Relaxed structures from a DFT study of these cases:
- bulk polar (Pca21) Hf0.5Zr0.5O2; ordered alloy, stress-free
- bulk rutile IrO2; stress-free
- a shorted capacitor of polar (Pca21) Hf0.5Zr0.5O2 (001) between O-ended IrO2(100) electrodes; 8 cation planes thick, ordered alloy, rutile IrO2 strained to fit the film, abrupt single-domain model

They can include metastable forms, forms that only their symmetry keeps from distorting, and reference structures, such as a clean host or a free molecule. Many lattices were held, and may come from another functional. Learned potentials proposed many of the starting structures, and made any amorphous part.

A periodic stack of film and electrode (24 Hf, 30 Ir, 156 O and 24 Zr atoms), relaxed in r2SCAN+rVV10 with its third lattice vector free:
234
Lattice="5.2453 0 0 0.0046 15.1053 0 2.1687 3.7472 32.5816" pbc="T T T"
Zr 2.569 2.424 0.011
O 0.926 1.468 0.842
O 3.585 11.174 0.755
O 4.083 6.234 0.876
O 1.49 6.309 0.95
O 1.494 8.912 0.898
O 0.937 11.544 0.88
O 4.162 3.685 0.978
O 4.029 13.756 1.109
O 4.164 8.743 1.229
O 1.388 14.063 1.24
O 3.649 1.173 1.251
O 1.515 3.802 1.371
Zr 2.888 5.132 2.27
Hf 0.267 7.434 2.251
Zr 2.676 10.12 2.336
Hf 5.314 12.68 2.434
Hf 5.231 2.497 2.462
Zr 2.684 15.031 2.577
O 4.387 11.111 3.287
O 1.748 11.611 3.336
O 1.658 1.456 3.373
O 4.476 6.129 3.38
O 1.83 6.47 3.376
O 4.307 1.085 3.61
O 3.567 3.703 3.623
O 0.906 8.873 3.585
O 3.474 8.85 3.769
O 3.694 13.682 3.761
O 1.018 13.972 3.798
O 0.864 3.741 3.853
Hf 4.941 9.949 4.914
Zr 2.351 2.585 4.96
Hf 4.977 4.941 5.017
Zr 2.358 7.627 4.985
Zr 2.334 12.631 5.047
Hf 4.974 15.009 5.11
O 3.265 5.986 5.834
O 3.266 11.014 5.838
O 3.252 0.949 5.943
O 0.65 6.54 5.874
O 0.609 11.572 5.856
O 0.676 1.461 5.979
O 1.292 8.973 6.23
O 3.957 3.577 6.253
O 1.319 3.898 6.317
O 3.946 8.624 6.271
O 3.929 13.653 6.345
O 1.305 13.953 6.351
Zr 2.64 4.969 7.515
Hf 5.277 7.619 7.511
Zr 2.637 9.987 7.513
Hf 5.264 2.582 7.56
Hf 5.268 12.625 7.554
Zr 2.618 15.041 7.582
O 4.394 6.003 8.36
O 1.754 6.612 8.354
O 4.354 11.037 8.405
O 1.741 11.618 8.389
O 4.328 0.999 8.49
O 1.701 1.526 8.468
O 3.663 3.619 8.806
O 3.68 8.654 8.826
O 1.031 8.978 8.812
O 1.042 3.925 8.851
O 3.648 13.696 8.899
O 1.002 13.973 8.895
Zr 2.347 2.576 10.102
Hf 4.95 4.949 10.05
Zr 2.326 7.641 10.054
Hf 4.942 9.979 10.081
Zr 2.315 12.64 10.111
Hf 4.939 15.004 10.121
O 3.218 5.971 10.826
O 5.858 6.562 10.926
O 3.217 10.995 10.911
O 5.855 1.5 10.972
O 5.817 11.606 10.964
O 3.287 16.085 11.076
O 3.937 3.607 11.32
O 1.265 3.898 11.386
O 3.923 8.636 11.389
O 1.286 8.976 11.359
O 3.931 13.668 11.463
O 1.293 13.987 11.458
Zr 2.599 5.011 12.535
Hf 5.223 2.575 12.612
Hf 5.293 7.652 12.606
Zr 2.637 9.992 12.639
Hf 5.271 12.632 12.687
Zr 2.634 14.982 12.681
O 4.353 6.025 13.38
O 1.733 6.605 13.431
O 1.794 11.697 13.437
O 1.681 16.635 13.412
O 4.369 11.013 13.517
O 3.645 3.679 13.776
O 4.226 16.244 13.842
O 1.036 3.875 13.931
O 3.678 8.618 13.945
O 1.049 9.003 13.897
O 3.719 13.694 14.035
O 1.035 14.037 14.04
Zr 2.442 2.556 15.037
Hf 4.918 4.989 15.048
Zr 2.324 7.584 15.221
Hf 4.898 9.833 15.204
Zr 2.251 12.653 15.248
Hf 4.905 14.966 15.328
O 5.815 6.553 15.899
O 5.979 11.412 15.946
O 3.23 5.961 16.012
O 1.078 16.341 16.058
O 3.929 3.628 16.246
O 3.426 11.189 16.191
O 1.268 3.774 16.45
O 1.216 8.895 16.407
O 3.681 16.325 16.524
O 3.811 8.62 16.551
O 3.617 13.792 16.577
O 6.258 13.821 16.632
Hf 5.197 2.54 17.525
Hf 4.876 12.328 17.451
Zr 2.319 15.226 17.638
Zr 2.637 4.756 17.724
Hf 5.215 7.504 17.669
Zr 2.341 10.029 17.869
O 1.577 6.362 18.355
O 1.245 11.627 18.611
O 5.952 16.085 18.593
O 4.293 5.921 18.654
O 3.934 11.096 18.721
O 3.886 3.465 18.753
O 5.773 9.007 18.785
O 6.491 3.55 19.043
O 2.933 8.659 19.196
O 4.857 13.513 19.219
O 3.199 16.083 19.272
Ir 2.903 6.776 19.898
Ir 4.949 4.398 20.174
Ir 5.1 11.815 20.233
Ir 3.329 14.302 20.244
Ir 1.596 16.943 20.227
Ir 1.47 9.48 20.457
O 4.446 7.463 20.726
O 3.304 5.119 20.972
O 5.263 2.69 21.114
O 3.458 12.546 21.114
O 1.759 15.186 21.115
O 1.732 7.667 21.216
O 5.158 10.149 21.32
O 2.594 2.647 21.714
O 6.037 5.185 21.735
O 6.126 12.675 21.736
O 4.335 15.25 21.747
O 2.563 10.126 21.953
O 4.238 7.549 22.144
Ir 2.436 4.421 22.588
Ir 5.971 14.483 22.585
Ir 4.234 17.041 22.582
Ir 2.46 11.941 22.691
Ir 5.991 6.919 22.764
Ir 4.188 9.424 22.823
O 4.085 3.709 23.477
O 2.382 6.157 23.534
O 2.339 13.756 23.481
O 5.854 16.282 23.456
O 5.833 8.69 23.64
O 4.058 11.237 23.597
O 6.719 3.696 24.138
O 4.967 13.749 24.112
O 3.235 16.287 24.093
O 6.705 11.227 24.233
O 4.986 6.187 24.262
O 3.199 8.683 24.305
Ir 5.089 4.393 25.039
Ir 3.363 14.512 24.98
Ir 6.87 17.018 24.987
Ir 3.328 6.888 25.106
Ir 6.824 9.439 25.12
Ir 5.09 11.99 25.053
O 3.47 5.102 25.944
O 3.477 12.748 25.887
O 1.763 15.255 25.858
O 5.255 17.727 25.884
O 6.95 7.636 25.975
O 5.201 10.205 25.951
O 6.125 12.759 26.501
O 4.394 15.266 26.48
O 2.635 17.738 26.528
O 6.092 5.102 26.593
O 4.323 7.636 26.615
O 2.594 10.199 26.582
Ir 4.185 9.429 27.448
Ir 2.461 11.991 27.387
Ir 5.998 14.531 27.366
Ir 4.253 17.013 27.408
Ir 2.471 4.371 27.471
Ir 5.93 6.883 27.482
O 2.328 13.758 28.244
O 2.299 6.137 28.347
O 5.779 8.679 28.321
O 4.051 11.226 28.253
O 5.848 16.28 28.322
O 4.09 3.633 28.364
O 4.963 13.75 28.788
O 3.21 16.227 28.83
O 3.142 8.689 28.917
O 6.682 11.248 28.861
O 6.741 3.626 28.99
O 4.903 6.146 28.961
Ir 5.085 12.012 29.702
Ir 3.412 14.486 29.702
Ir 3.308 6.941 29.831
Ir 6.834 9.511 29.777
Ir 5.154 4.407 29.864
Ir 6.961 16.969 29.856
O 3.474 12.764 30.647
O 6.929 7.757 30.743
O 5.197 10.262 30.674
O 7.112 15.144 30.725
O 3.606 5.205 30.876
O 4.511 15.217 31.026
O 5.548 17.858 31.039
O 2.543 10.225 31.26
O 6.06 12.687 31.295
O 6.169 5.2 31.359
O 2.885 17.538 31.364
O 4.123 7.776 31.453
Hf 7.206 3.813 32.509
Hf 2.489 8.61 32.529
Zr 5.028 11.368 32.493
Hf 7.291 13.831 32.457
Zr 4.577 16.521 32.473
